Relaxed structures: Pm-3m LaZn(100) on I-42d CdGeAs2(100)

10 cells of LaZn(100) on 2 of CdGeAs2(100), with [03-1] along [001]; the film is strained by +0.9% and −4.7% in the plane and +2.7% along its normal. The learned potential PET-MAD placed the film on the substrate, for up to three pairs of terminations. DFT then relaxed up to 6 Å on each side of the interface, with the rest of the substrate held and the rest of the film rigid, and the same atoms of each slab alone.

The interface (64 As, 32 Cd, 32 Ge, 40 La and 40 Zn atoms), relaxed in r2SCAN+rVV10:
208
Lattice="0 11.2657 0 -11.92 0 0 0 0 51.84" pbc="T T F"
Ge -9.542 1.925 6.759
Ge -3.582 1.925 6.759
Cd -8.89 8.522 8.106
Cd -2.93 8.522 8.106
As -6.963 6.931 8.328
As -1.003 6.931 8.328
As -9.697 3.547 8.484
As -3.737 3.547 8.484
As -7.97 1.732 8.642
As -2.01 1.732 8.642
As -10.715 10.197 8.65
As -4.755 10.197 8.65
Cd -8.752 5.803 9.944
Cd -2.792 5.803 9.944
Cd -11.816 2.871 9.99
Cd -5.856 2.871 9.99
Ge -6.031 8.477 9.963
Ge -0.071 8.477 9.963
Ge -9.02 0.016 10.092
Ge -3.06 0.016 10.092
As -10.596 7.047 11.45
As -4.636 7.047 11.45
As -7.477 9.884 11.362
As -1.517 9.884 11.362
As -10.305 1.415 11.584
As -4.345 1.415 11.584
As -7.441 4.24 11.642
As -1.481 4.24 11.642
Cd -5.96 0 12.991
Cd 0 0 12.991
Ge -8.94 2.816 12.991
Ge -2.98 2.816 12.991
Ge -5.96 5.633 12.991
Ge 0 5.633 12.991
Cd -8.94 8.449 12.991
Cd -2.98 8.449 12.991
As -10.43 4.225 14.311
As -4.47 4.225 14.311
As -7.621 1.408 14.481
As -1.661 1.408 14.481
As -7.279 7.041 14.481
As -1.319 7.041 14.481
As -10.43 9.857 14.652
As -4.47 9.857 14.652
Ge -8.94 0 15.971
Ge -2.98 0 15.971
Cd -5.96 2.816 15.971
Cd 0 2.816 15.971
Cd -8.94 5.633 15.971
Cd -2.98 5.633 15.971
Ge -5.96 8.449 15.971
Ge 0 8.449 15.971
As -7.45 9.857 17.291
As -1.49 9.857 17.291
As -10.259 1.408 17.461
As -4.299 1.408 17.461
As -10.601 7.041 17.461
As -4.641 7.041 17.461
As -7.45 4.225 17.632
As -1.49 4.225 17.632
Cd -5.96 0 18.951
Cd 0 0 18.951
Ge -8.94 2.816 18.951
Ge -2.98 2.816 18.951
Ge -5.96 5.633 18.951
Ge 0 5.633 18.951
Cd -8.94 8.449 18.951
Cd -2.98 8.449 18.951
As -10.43 4.225 20.271
As -4.47 4.225 20.271
As -7.621 1.408 20.441
As -1.661 1.408 20.441
As -7.279 7.041 20.441
As -1.319 7.041 20.441
As -10.43 9.857 20.612
As -4.47 9.857 20.612
Ge -8.94 0 21.931
Ge -2.98 0 21.931
Cd -5.96 2.816 21.931
Cd 0 2.816 21.931
Cd -8.94 5.633 21.931
Cd -2.98 5.633 21.931
Ge -5.96 8.449 21.931
Ge 0 8.449 21.931
As -7.45 9.857 23.251
As -1.49 9.857 23.251
As -10.259 1.408 23.421
As -4.299 1.408 23.421
As -10.601 7.041 23.421
As -4.641 7.041 23.421
As -7.45 4.225 23.592
As -1.49 4.225 23.592
Cd -5.96 0 24.912
Cd 0 0 24.912
Ge -8.94 2.816 24.912
Ge -2.98 2.816 24.912
Ge -5.96 5.633 24.912
Ge 0 5.633 24.912
Cd -8.94 8.449 24.912
Cd -2.98 8.449 24.912
As -10.499 4.154 26.185
As -4.492 4.227 26.336
As -1.121 7.191 26.296
As -7.837 1.226 26.425
As -1.782 1.357 26.401
As -7.119 7.125 26.462
As -4.372 10.015 26.47
As -10.431 9.853 26.605
Cd -8.906 5.493 27.642
Cd -2.72 5.81 27.666
Cd -6.273 2.704 27.782
Cd -0.194 2.842 27.762
Ge -5.761 8.767 27.922
Ge -3.171 0.156 28.028
Ge -11.782 8.403 27.991
Ge -9.29 0.048 28.182
Cd -1.943 9.413 29.152
As -10.403 6.948 29.371
As -4.104 7.548 29.434
As -10.695 1.528 29.54
As -1.564 4.298 29.592
As -4.663 1.361 29.704
As -7.636 4.182 29.761
La -7.402 7.248 29.804
La -4.559 4.483 29.911
As -8.318 10.204 30.196
La -1.685 1.34 30.698
Cd -7.254 1.521 30.85
La -10.759 4.291 30.76
As -0.484 9.873 31.427
La -5.534 9.954 31.352
Ge -2.337 4.537 32.042
La -2.364 7.595 31.963
La -10.075 0.294 32.201
La -10.211 7.864 32.24
La -7.56 4.186 32.744
Ge -6.92 7.349 32.836
La -4.486 2.156 32.866
Zn -4.832 5.431 32.986
Zn -1.324 2.976 33.577
Zn -0.582 5.697 33.62
Zn -3.184 10.556 33.605
Zn -8.053 9.469 33.685
Zn -7.161 0.763 33.756
Zn -10.775 2.716 33.822
Zn -0.529 9.637 33.874
Zn -10.06 5.179 34.001
Zn -4.693 7.731 33.995
La -1.195 0.788 35.685
La -3.428 5.224 35.736
La -7.176 6.535 35.842
La -10.949 7.617 35.792
La -5.836 9.989 35.767
La -4.791 1.899 35.917
La -8.413 2.957 35.936
La -9.581 10.929 35.935
La -2.482 8.542 35.966
La -0.097 4.116 36.286
Zn -7.186 0.78 37.803
Zn -10.762 1.907 37.803
Zn -2.418 3.033 37.803
Zn -5.994 4.16 37.803
Zn -9.57 5.286 37.803
Zn -1.226 6.413 37.803
Zn -4.802 7.54 37.803
Zn -8.378 8.666 37.803
Zn -0.034 9.793 37.803
Zn -3.61 10.919 37.803
La -1.226 0.78 39.721
La -4.802 1.907 39.721
La -8.378 3.033 39.721
La -0.034 4.16 39.721
La -3.61 5.286 39.721
La -7.186 6.413 39.721
La -10.762 7.54 39.721
La -2.418 8.666 39.721
La -5.994 9.793 39.721
La -9.57 10.919 39.721
Zn -7.195 0.78 41.635
Zn -10.771 1.906 41.635
Zn -2.427 3.033 41.635
Zn -6.003 4.159 41.635
Zn -9.579 5.286 41.635
Zn -1.235 6.412 41.635
Zn -4.811 7.539 41.635
Zn -8.387 8.665 41.635
Zn -0.043 9.792 41.635
Zn -3.619 10.919 41.635
La -1.231 0.774 43.536
La -4.807 1.9 43.536
La -8.383 3.027 43.536
La -0.039 4.154 43.536
La -3.615 5.28 43.536
La -7.191 6.407 43.536
La -10.767 7.533 43.536
La -2.423 8.66 43.536
La -5.999 9.786 43.536
La -9.575 10.913 43.536
Zn -7.196 0.775 45.273
Zn -10.772 1.902 45.273
Zn -2.428 3.028 45.273
Zn -6.004 4.155 45.273
Zn -9.58 5.281 45.273
Zn -1.236 6.408 45.273
Zn -4.812 7.535 45.273
Zn -8.388 8.661 45.273
Zn -0.044 9.788 45.273
Zn -3.62 10.914 45.273

The strained slab of Pm-3m LaZn(100) alone (40 La and 40 Zn atoms), relaxed in r2SCAN+rVV10:
80
Lattice="0 11.2657 0 -11.92 0 0 0 0 26.88" pbc="T T F"
La -1.281 0.795 6.976
La -4.857 1.922 6.976
La -8.434 3.048 6.976
La -0.089 4.175 6.976
La -3.665 5.301 6.976
La -7.241 6.428 6.976
La -10.818 7.554 6.976
La -2.473 8.681 6.976
La -6.05 9.808 6.976
La -9.626 10.934 6.976
Zn -7.241 0.794 8.69
Zn -10.817 1.921 8.69
Zn -2.473 3.047 8.69
Zn -6.049 4.174 8.69
Zn -9.625 5.301 8.69
Zn -1.281 6.427 8.69
Zn -4.857 7.554 8.69
Zn -8.433 8.68 8.69
Zn -0.089 9.807 8.69
Zn -3.665 10.933 8.69
La -1.281 0.794 10.619
La -4.857 1.921 10.619
La -8.433 3.047 10.619
La -0.089 4.174 10.619
La -3.665 5.301 10.619
La -7.241 6.427 10.619
La -10.817 7.554 10.619
La -2.473 8.68 10.619
La -6.049 9.807 10.619
La -9.625 10.933 10.619
Zn -7.241 0.795 12.481
Zn -10.818 1.921 12.481
Zn -2.473 3.048 12.481
Zn -6.049 4.175 12.481
Zn -9.626 5.301 12.481
Zn -1.281 6.428 12.481
Zn -4.857 7.554 12.481
Zn -8.434 8.681 12.481
Zn -0.089 9.807 12.481
Zn -3.665 10.934 12.481
La -1.281 0.795 14.4
La -4.857 1.921 14.4
La -8.434 3.048 14.4
La -0.089 4.175 14.4
La -3.665 5.301 14.4
La -7.241 6.428 14.4
La -10.818 7.554 14.4
La -2.473 8.681 14.4
La -6.049 9.807 14.4
La -9.626 10.934 14.4
Zn -7.251 0.794 16.313
Zn -10.827 1.921 16.313
Zn -2.483 3.047 16.313
Zn -6.059 4.174 16.313
Zn -9.635 5.3 16.313
Zn -1.291 6.427 16.313
Zn -4.867 7.554 16.313
Zn -8.443 8.68 16.313
Zn -0.099 9.807 16.313
Zn -3.675 10.933 16.313
La -1.286 0.788 18.214
La -4.862 1.915 18.214
La -8.438 3.042 18.214
La -0.094 4.168 18.214
La -3.67 5.295 18.214
La -7.246 6.421 18.214
La -10.822 7.548 18.214
La -2.478 8.674 18.214
La -6.054 9.801 18.214
La -9.63 10.928 18.214
Zn -7.251 0.79 19.951
Zn -10.827 1.916 19.951
Zn -2.483 3.043 19.951
Zn -6.059 4.169 19.951
Zn -9.635 5.296 19.951
Zn -1.291 6.423 19.951
Zn -4.867 7.549 19.951
Zn -8.443 8.676 19.951
Zn -0.099 9.802 19.951
Zn -3.675 10.929 19.951

The interface (64 As, 32 Cd, 32 Ge, 40 La and 40 Zn atoms), relaxed in r2SCAN+rVV10:
208
Lattice="0 11.2657 0 -11.92 0 0 0 0 51.2" pbc="T T F"
As -7.054 0.452 6.556
As -1.094 0.452 6.556
As -11.176 10.051 6.764
As -5.216 10.051 6.764
Ge -8.968 11.015 8.11
Ge -3.008 11.015 8.11
Ge -6.465 8.421 8.213
Ge -0.505 8.421 8.213
Cd -6.384 2.296 8.291
Cd -0.424 2.296 8.291
Cd -8.351 6.512 8.399
Cd -2.391 6.512 8.399
As -10.137 1.492 9.428
As -4.177 1.492 9.428
As -10.712 7.091 9.435
As -4.752 7.091 9.435
As -7.474 4.28 9.648
As -1.514 4.28 9.648
As -7.612 9.88 9.774
As -1.652 9.88 9.774
Cd -11.797 0.12 11.02
Cd -5.838 0.12 11.02
Ge -8.937 2.848 11.033
Ge -2.977 2.848 11.033
Ge -11.874 5.62 11.008
Ge -5.914 5.62 11.008
Cd -9.107 8.306 11.143
Cd -3.147 8.306 11.143
As -10.43 4.225 12.365
As -4.47 4.225 12.365
As -7.621 1.408 12.536
As -1.661 1.408 12.536
As -7.279 7.041 12.536
As -1.319 7.041 12.536
As -10.43 9.857 12.707
As -4.47 9.857 12.707
Ge -8.94 0 14.026
Ge -2.98 0 14.026
Cd -5.96 2.816 14.026
Cd 0 2.816 14.026
Cd -8.94 5.633 14.026
Cd -2.98 5.633 14.026
Ge -5.96 8.449 14.026
Ge 0 8.449 14.026
As -7.45 9.857 15.345
As -1.49 9.857 15.345
As -10.259 1.408 15.516
As -4.299 1.408 15.516
As -10.601 7.041 15.516
As -4.641 7.041 15.516
As -7.45 4.225 15.687
As -1.49 4.225 15.687
Cd -5.96 0 17.006
Cd 0 0 17.006
Ge -8.94 2.816 17.006
Ge -2.98 2.816 17.006
Ge -5.96 5.633 17.006
Ge 0 5.633 17.006
Cd -8.94 8.449 17.006
Cd -2.98 8.449 17.006
As -10.43 4.225 18.325
As -4.47 4.225 18.325
As -7.621 1.408 18.496
As -1.661 1.408 18.496
As -7.279 7.041 18.496
As -1.319 7.041 18.496
As -10.43 9.857 18.667
As -4.47 9.857 18.667
Ge -8.94 0 19.986
Ge -2.98 0 19.986
Cd -5.96 2.816 19.986
Cd 0 2.816 19.986
Cd -8.94 5.633 19.986
Cd -2.98 5.633 19.986
Ge -5.96 8.449 19.986
Ge 0 8.449 19.986
As -7.45 9.857 21.305
As -1.49 9.857 21.305
As -10.259 1.408 21.476
As -4.299 1.408 21.476
As -10.601 7.041 21.476
As -4.641 7.041 21.476
As -7.45 4.225 21.647
As -1.49 4.225 21.647
Cd -5.96 0 22.966
Cd 0 0 22.966
Ge -8.94 2.816 22.966
Ge -2.98 2.816 22.966
Ge -5.96 5.633 22.966
Ge 0 5.633 22.966
Cd -8.94 8.449 22.966
Cd -2.98 8.449 22.966
As -10.43 4.225 24.285
As -4.47 4.225 24.285
As -7.621 1.408 24.456
As -1.661 1.408 24.456
As -7.279 7.041 24.456
As -1.319 7.041 24.456
As -10.43 9.857 24.627
As -4.47 9.857 24.627
Ge -2.995 0.016 25.935
Cd -6.063 2.941 25.919
Cd -2.741 5.381 25.893
Cd -9.138 5.819 25.907
Ge -5.945 8.451 25.899
Cd -11.851 2.772 26.007
Ge -0.086 8.517 25.978
Ge -8.891 11.212 25.989
As -4.499 6.972 27.124
As -4.406 1.405 27.302
As -7.337 9.808 27.407
As -1.511 10.002 27.397
As -10.063 1.411 27.539
As -7.536 4.465 27.491
As -10.769 7.114 27.49
As -1.422 4.099 27.765
Ge -8.162 2.497 28.713
Ge -5.989 5.978 28.713
Cd -3.603 8.794 28.744
Ge -3.004 2.49 28.937
Cd -9.447 8.933 28.865
Cd -5.714 0.039 29.145
Ge -0.143 5.739 29.117
Cd -11.491 10.984 29.16
As -4.529 4.276 29.691
As -0.95 7.956 30.606
As -9.912 3.326 30.657
La -6.492 8.479 30.722
As -8.957 6.952 30.774
La -8.823 0.614 30.891
La -0.68 2.489 30.94
La -2.338 10.616 30.895
La -7.329 4.54 31.071
La -3.384 6.5 31.332
La -11.305 5.646 31.974
La -10.473 9.232 31.951
La -4.295 2.913 32.159
La -5.407 11.184 32.399
Zn -9.854 2.933 33.201
Zn -1.222 8.008 33.198
Zn -11.672 0.41 33.308
Zn -8.497 6.901 33.26
Zn -7.119 2.211 33.403
Zn -3.935 8.775 33.415
Zn -2.406 1.138 33.493
Zn -1.879 4.343 33.453
Zn -5.563 5.675 33.522
Zn -7.87 9.965 33.51
La -11.267 5.715 35.229
La -7.863 4.485 35.338
La -6.462 7.931 35.322
La -10.314 8.792 35.336
La -1.781 10.088 35.347
La -5.306 0.006 35.422
La -9.065 0.9 35.362
La -0.476 2.405 35.44
La -4.337 3.311 35.356
La -2.977 6.581 35.414
Zn -3.002 1.071 37.306
Zn -6.578 2.198 37.306
Zn -10.154 3.324 37.306
Zn -1.81 4.451 37.306
Zn -5.386 5.577 37.306
Zn -8.962 6.704 37.306
Zn -0.618 7.83 37.306
Zn -4.194 8.957 37.306
Zn -7.77 10.084 37.306
Zn -11.346 11.21 37.306
La -8.962 1.071 39.224
La -0.618 2.198 39.224
La -4.194 3.324 39.224
La -7.77 4.451 39.224
La -11.346 5.577 39.224
La -3.002 6.704 39.224
La -6.578 7.83 39.224
La -10.154 8.957 39.224
La -1.81 10.084 39.224
La -5.386 11.21 39.224
Zn -3.011 1.07 41.137
Zn -6.587 2.197 41.137
Zn -10.163 3.324 41.137
Zn -1.819 4.45 41.137
Zn -5.395 5.577 41.137
Zn -8.971 6.703 41.137
Zn -0.627 7.83 41.137
Zn -4.203 8.956 41.137
Zn -7.779 10.083 41.137
Zn -11.355 11.21 41.137
La -8.967 1.065 43.038
La -0.623 2.191 43.038
La -4.199 3.318 43.038
La -7.775 4.444 43.038
La -11.351 5.571 43.038
La -3.007 6.698 43.038
La -6.583 7.824 43.038
La -10.159 8.951 43.038
La -1.815 10.077 43.038
La -5.391 11.204 43.038
Zn -3.011 1.066 44.776
Zn -6.588 2.192 44.776
Zn -10.164 3.319 44.776
Zn -1.819 4.446 44.776
Zn -5.396 5.572 44.776
Zn -8.972 6.699 44.776
Zn -0.627 7.825 44.776
Zn -4.204 8.952 44.776
Zn -7.779 10.079 44.776
Zn -11.355 11.205 44.776

The interface (64 As, 32 Cd, 32 Ge, 40 La and 40 Zn atoms), relaxed in r2SCAN+rVV10:
208
Lattice="0 11.2657 0 -11.92 0 0 0 0 51.2" pbc="T T F"
Ge -9.542 1.925 6.802
Ge -3.582 1.925 6.802
Cd -8.89 8.522 8.149
Cd -2.93 8.522 8.149
As -6.963 6.931 8.371
As -1.003 6.931 8.371
As -9.697 3.547 8.527
As -3.737 3.547 8.527
As -7.97 1.732 8.685
As -2.01 1.732 8.685
As -10.715 10.197 8.693
As -4.755 10.197 8.693
Cd -11.816 2.871 10.033
Cd -5.856 2.871 10.033
Cd -8.752 5.803 9.987
Cd -2.792 5.803 9.987
Ge -6.031 8.477 10.006
Ge -0.071 8.477 10.006
Ge -9.02 0.016 10.135
Ge -3.06 0.016 10.135
As -7.477 9.884 11.405
As -1.517 9.884 11.405
As -10.596 7.047 11.493
As -4.636 7.047 11.493
As -10.305 1.415 11.627
As -4.345 1.415 11.627
As -7.441 4.24 11.684
As -1.481 4.24 11.684
Cd -5.96 0 13.034
Cd 0 0 13.034
Ge -8.94 2.816 13.034
Ge -2.98 2.816 13.034
Ge -5.96 5.633 13.034
Ge 0 5.633 13.034
Cd -8.94 8.449 13.034
Cd -2.98 8.449 13.034
As -10.43 4.225 14.353
As -4.47 4.225 14.353
As -7.621 1.408 14.524
As -1.661 1.408 14.524
As -7.279 7.041 14.524
As -1.319 7.041 14.524
As -10.43 9.857 14.695
As -4.47 9.857 14.695
Ge -8.94 0 16.014
Ge -2.98 0 16.014
Cd -5.96 2.816 16.014
Cd 0 2.816 16.014
Cd -8.94 5.633 16.014
Cd -2.98 5.633 16.014
Ge -5.96 8.449 16.014
Ge 0 8.449 16.014
As -7.45 9.857 17.333
As -1.49 9.857 17.333
As -10.259 1.408 17.504
As -4.299 1.408 17.504
As -10.601 7.041 17.504
As -4.641 7.041 17.504
As -7.45 4.225 17.675
As -1.49 4.225 17.675
Cd -5.96 0 18.994
Cd 0 0 18.994
Ge -8.94 2.816 18.994
Ge -2.98 2.816 18.994
Ge -5.96 5.633 18.994
Ge 0 5.633 18.994
Cd -8.94 8.449 18.994
Cd -2.98 8.449 18.994
As -10.43 4.225 20.313
As -4.47 4.225 20.313
As -7.621 1.408 20.484
As -1.661 1.408 20.484
As -7.279 7.041 20.484
As -1.319 7.041 20.484
As -10.43 9.857 20.655
As -4.47 9.857 20.655
Ge -8.94 0 21.974
Ge -2.98 0 21.974
Cd -5.96 2.816 21.974
Cd 0 2.816 21.974
Cd -8.94 5.633 21.974
Cd -2.98 5.633 21.974
Ge -5.96 8.449 21.974
Ge 0 8.449 21.974
As -7.45 9.857 23.294
As -1.49 9.857 23.294
As -10.259 1.408 23.464
As -4.299 1.408 23.464
As -10.601 7.041 23.464
As -4.641 7.041 23.464
As -7.45 4.225 23.635
As -1.49 4.225 23.635
Cd -5.96 0 24.954
Cd 0 0 24.954
Ge -8.94 2.816 24.954
Ge -2.98 2.816 24.954
Ge -5.96 5.633 24.954
Ge 0 5.633 24.954
Cd -8.94 8.449 24.954
Cd -2.98 8.449 24.954
As -10.35 4.273 26.287
As -4.46 4.255 26.313
As -1.704 1.336 26.448
As -7.637 1.42 26.448
As -7.276 7.01 26.437
As -1.343 7.014 26.495
As -4.465 9.884 26.515
As -10.512 9.867 26.59
Cd -11.649 2.558 27.727
Ge -5.898 8.466 27.815
Ge -9.051 0.058 27.919
Cd -6.019 2.865 27.945
Cd -8.78 5.564 28.046
Ge -0.023 8.459 27.981
Ge -3.067 11.206 27.963
Cd -2.949 5.596 28.078
As -7.836 9.473 28.961
As -1.312 3.88 29.413
As -4.376 1.387 29.453
As -10.558 7.029 29.489
As -4.568 7.296 29.506
As -1.658 9.734 29.463
As -9.876 1.669 29.731
As -7.343 4.204 29.983
Cd -0.529 0.806 30.052
Cd -5.878 10.733 30.37
Ge -6.555 6.425 30.662
Ge -0.073 5.506 30.801
Zn -2.626 2.193 31.021
Zn -9.667 4.09 30.97
Zn -3.692 9.134 31.026
Zn -2.8 4.756 31.107
Zn -8.606 7.793 31.118
Zn -5.191 3.311 31.298
Zn -8.261 10.279 31.315
Zn -11.01 8.818 31.376
Zn -10.478 0.148 31.764
Zn -4.57 5.975 32.18
La -8.053 1.817 32.499
La -0.095 2.932 32.608
La -1.319 10.466 32.774
La -4.417 0.574 32.928
La -1.884 7.154 32.973
La -6.01 8.516 32.969
La -7.182 4.872 33.255
La -10.442 6.122 33.354
La -3.57 3.663 33.835
La -9.448 9.551 33.873
Zn -10.799 0.899 34.706
Zn -9.578 3.484 34.906
Zn -4.619 6.39 34.868
Zn -1.872 1.469 34.983
Zn -6.122 2.413 35.026
Zn -3.546 9.307 35.01
Zn -6.822 10.891 35.007
Zn -0.97 4.975 35.095
Zn -8.022 7.183 35.184
Zn -0.015 8.304 35.197
La -4.637 0.444 36.996
La -8.213 1.57 36.996
La -11.789 2.697 36.996
La -3.445 3.823 36.996
La -7.021 4.95 36.996
La -10.597 6.077 36.996
La -2.253 7.203 36.996
La -5.829 8.33 36.996
La -9.405 9.456 36.996
La -1.061 10.583 36.996
Zn -10.597 0.444 38.915
Zn -2.253 1.57 38.915
Zn -5.829 2.697 38.915
Zn -9.405 3.823 38.915
Zn -1.061 4.95 38.915
Zn -4.637 6.077 38.915
Zn -8.213 7.203 38.915
Zn -11.789 8.33 38.915
Zn -3.445 9.456 38.915
Zn -7.021 10.583 38.915
La -4.636 0.442 40.761
La -8.212 1.569 40.761
La -11.788 2.695 40.761
La -3.444 3.822 40.761
La -7.02 4.948 40.761
La -10.596 6.075 40.761
La -2.252 7.201 40.761
La -5.828 8.328 40.761
La -9.404 9.455 40.761
La -1.06 10.581 40.761
Zn -10.6 0.439 42.739
Zn -2.256 1.566 42.739
Zn -5.832 2.693 42.739
Zn -9.408 3.819 42.739
Zn -1.064 4.946 42.739
Zn -4.64 6.072 42.739
Zn -8.216 7.199 42.739
Zn -11.792 8.325 42.739
Zn -3.448 9.452 42.739
Zn -7.024 10.579 42.739
La -4.636 0.437 44.468
La -8.212 1.564 44.468
La -11.788 2.69 44.468
La -3.444 3.817 44.468
La -7.02 4.943 44.468
La -10.596 6.07 44.468
La -2.252 7.196 44.468
La -5.828 8.323 44.468
La -9.404 9.45 44.468
La -1.06 10.576 44.468

The strained slab of Pm-3m LaZn(100) alone (40 La and 40 Zn atoms), relaxed in r2SCAN+rVV10:
80
Lattice="0 11.2657 0 -11.92 0 0 0 0 26.88" pbc="T T F"
Zn -10.45 0.976 6.735
Zn -4.87 5.518 6.735
Zn -8.787 6.728 6.846
Zn -6.5 11.058 6.839
Zn -0.537 5.147 6.949
Zn -11.59 7.811 6.898
Zn -3.694 9.979 6.897
Zn -2.825 1.368 6.957
Zn -5.492 2.537 7.027
Zn -9.8 3.988 7.029
La -5.925 8.198 8.409
La -9.361 9.591 8.404
La -2.441 7.229 8.458
La -0.94 10.546 8.488
La -8.246 1.568 8.807
La -0.03 2.605 8.805
La -3.349 3.914 8.812
La -7.054 4.948 8.82
La -4.681 0.406 9.062
La -10.615 6.11 9.06
Zn -10.622 0.368 10.574
Zn -4.668 6.16 10.574
Zn -8.112 7.402 10.583
Zn -0.003 8.421 10.593
Zn -3.386 9.344 10.582
Zn -7.186 10.385 10.583
Zn -2.25 1.51 10.681
Zn -5.849 2.773 10.698
Zn -9.454 3.737 10.695
Zn -1.131 5.014 10.679
La -4.672 0.442 12.552
La -8.248 1.569 12.552
La -11.824 2.696 12.552
La -3.48 3.822 12.552
La -7.056 4.949 12.552
La -10.632 6.075 12.552
La -2.288 7.202 12.552
La -5.864 8.328 12.552
La -9.44 9.455 12.552
La -1.096 10.581 12.552
Zn -10.632 0.442 14.47
Zn -2.288 1.569 14.47
Zn -5.864 2.696 14.47
Zn -9.44 3.822 14.47
Zn -1.096 4.949 14.47
Zn -4.672 6.075 14.47
Zn -8.248 7.202 14.47
Zn -11.824 8.328 14.47
Zn -3.48 9.455 14.47
Zn -7.056 10.581 14.47
La -4.67 0.441 16.317
La -8.246 1.567 16.317
La -11.822 2.694 16.317
La -3.478 3.82 16.317
La -7.054 4.947 16.317
La -10.63 6.074 16.317
La -2.287 7.2 16.317
La -5.862 8.327 16.317
La -9.438 9.453 16.317
La -1.095 10.58 16.317
Zn -10.635 0.438 18.295
Zn -2.291 1.565 18.295
Zn -5.867 2.691 18.295
Zn -9.443 3.818 18.295
Zn -1.099 4.944 18.295
Zn -4.675 6.071 18.295
Zn -8.251 7.198 18.295
Zn -11.827 8.324 18.295
Zn -3.483 9.451 18.295
Zn -7.059 10.577 18.295
La -4.67 0.436 20.024
La -8.246 1.562 20.024
La -11.822 2.689 20.024
La -3.478 3.815 20.024
La -7.054 4.942 20.024
La -10.63 6.069 20.024
La -2.286 7.195 20.024
La -5.862 8.322 20.024
La -9.438 9.448 20.024
La -1.094 10.575 20.024
